Relaxed structures: CdTe/Zn0.1875Mg0.8125Te on CdTe(110)

Each layer is strained to the substrate's lattice, and an alloy is one quasirandom cell.

Bulk Zn0.1875Mg0.8125Te, strained in its (110) plane (13 Mg, 16 Te and 3 Zn atoms), relaxed in r2SCAN+rVV10:
32
Lattice="9.232 0 0 0 13.056 0 0 0 8.8628" pbc="T T T"
Zn 0.007 0.011 1.107
Te 2.308 5.066 1.128
Te 6.93 5.061 1.118
Zn 0.001 6.53 1.111
Zn 4.623 6.517 1.11
Te 2.222 11.523 1.09
Te 7.013 11.526 1.089
Mg 4.615 13.041 1.11
Te 4.617 8.131 3.241
Mg 2.293 9.742 3.246
Mg 6.939 9.744 3.243
Te 0 1.606 3.254
Te 4.612 1.681 3.318
Mg 2.293 3.272 3.296
Mg 6.933 3.265 3.283
Te -0.001 8.105 3.261
Mg -0.001 6.471 5.544
Mg 4.616 6.511 5.541
Te 2.317 11.392 5.52
Te 6.914 11.392 5.519
Mg 0 13.001 5.538
Mg 4.615 13.038 5.54
Te 2.309 4.894 5.562
Te 6.923 4.89 5.552
Te 0.001 1.605 7.826
Te 4.612 1.679 7.767
Mg 2.295 3.269 7.836
Mg 6.933 3.261 7.823
Te -0.001 8.107 7.821
Te 4.616 8.132 7.838
Mg 2.293 9.745 7.785
Mg 6.938 9.745 7.784

A superlattice of the two layers (32 Cd, 26 Mg, 64 Te and 6 Zn atoms), relaxed in r2SCAN:
128
Lattice="9.232 0 0 0 13.056 0 0 0 36.1895" pbc="T T T"
Te 6.921 4.869 1.15
Cd 4.612 6.519 1.144
Cd 9.227 6.522 1.15
Te 2.302 11.394 1.146
Te 6.921 11.394 1.146
Cd 9.227 13.046 1.142
Te 2.302 4.87 1.151
Cd 4.612 13.039 1.16
Te 4.611 1.61 3.476
Te 9.227 1.607 3.469
Cd 2.302 3.247 3.475
Cd 6.92 3.247 3.474
Te 4.611 8.136 3.47
Te 9.227 8.138 3.474
Cd 2.304 9.776 3.47
Cd 6.919 9.776 3.47
Te 2.303 4.875 5.787
Te 6.919 4.875 5.787
Cd 4.611 6.511 5.79
Cd 9.227 6.51 5.79
Te 2.303 11.401 5.786
Te 6.919 11.401 5.786
Cd 4.611 13.036 5.789
Cd 9.227 13.037 5.79
Te 4.612 1.612 8.1
Te 9.228 1.609 8.108
Cd 2.303 3.247 8.102
Cd 6.92 3.246 8.101
Te 4.612 8.137 8.108
Te 9.228 8.137 8.105
Cd 2.303 9.773 8.101
Cd 6.92 9.773 8.101
Te 2.303 4.875 10.415
Te 6.921 4.875 10.415
Cd 4.612 6.512 10.429
Cd 9.228 6.512 10.423
Te 2.303 11.402 10.415
Te 6.92 11.402 10.415
Cd 4.612 13.035 10.411
Cd 9.228 13.04 10.429
Te 4.613 1.604 12.725
Cd 2.304 3.24 12.725
Cd 6.922 3.24 12.724
Te 9.229 8.143 12.739
Cd 2.306 9.777 12.73
Cd 6.92 9.777 12.731
Te 9.229 1.599 12.757
Te 4.613 8.137 12.75
Te 2.304 4.878 15.029
Te 6.925 4.877 15.028
Cd 4.615 13.039 15.044
Cd 4.615 6.518 15.078
Cd 9.23 6.514 15.053
Te 2.307 11.39 15.055
Te 6.923 11.39 15.055
Cd 9.231 13.039 15.089
Te 4.617 1.654 17.335
Te 0.002 1.59 17.435
Cd 2.292 3.283 17.366
Cd 6.943 3.282 17.366
Te 0.002 8.078 17.415
Te 4.619 8.108 17.433
Cd 2.294 9.753 17.371
Cd 6.941 9.755 17.373
Zn 0.008 0.015 19.58
Te 2.318 5.087 19.572
Te 6.933 5.086 19.572
Zn 0.012 6.527 19.571
Zn 4.629 6.531 19.577
Te 2.228 11.551 19.576
Te 7.015 11.554 19.577
Mg 4.62 13.048 19.558
Te 0.004 1.633 21.705
Mg 2.3 3.28 21.719
Mg 6.938 3.277 21.719
Te 0.004 8.13 21.706
Te 4.621 8.158 21.699
Mg 2.294 9.761 21.721
Mg 6.945 9.763 21.72
Te 4.618 1.695 21.757
Te 2.307 4.912 23.981
Te 6.93 4.91 23.981
Mg 0.002 6.496 23.98
Mg 4.619 6.512 23.98
Te 2.315 11.418 23.98
Te 6.923 11.42 23.98
Mg 0.003 13.028 23.981
Mg 4.618 13.048 23.98
Te 4.619 1.693 26.203
Mg 2.3 3.285 26.247
Mg 6.939 3.282 26.246
Mg 2.295 9.766 26.238
Mg 6.945 9.769 26.239
Te 0.005 1.629 26.256
Te 0.004 8.132 26.251
Te 4.621 8.158 26.259
Zn 0.011 0.028 28.397
Te 2.319 5.082 28.408
Te 6.934 5.079 28.407
Zn 0.011 6.551 28.401
Zn 4.632 6.554 28.398
Te 2.23 11.537 28.405
Te 7.016 11.541 28.405
Mg 4.622 13.054 28.411
Te 0.003 1.641 30.526
Te 4.62 8.162 30.532
Te 4.617 1.702 30.614
Mg 2.298 3.292 30.576
Mg 6.937 3.29 30.576
Te 0.002 8.129 30.551
Mg 2.292 9.765 30.57
Mg 6.945 9.768 30.569
Te 2.306 4.914 32.849
Te 6.924 4.913 32.848
Mg 4.615 6.509 32.802
Mg 9.23 6.497 32.825
Te 2.309 11.432 32.821
Te 6.92 11.433 32.821
Mg 4.614 13.042 32.827
Mg 9.231 13.031 32.79
Te 9.228 1.654 35.025
Te 4.612 8.191 35.032
Te 9.228 8.197 35.041
Te 4.612 1.657 35.059
Mg 2.303 3.24 35.083
Mg 6.921 3.239 35.082
Mg 2.305 9.776 35.069
Mg 6.92 9.776 35.069
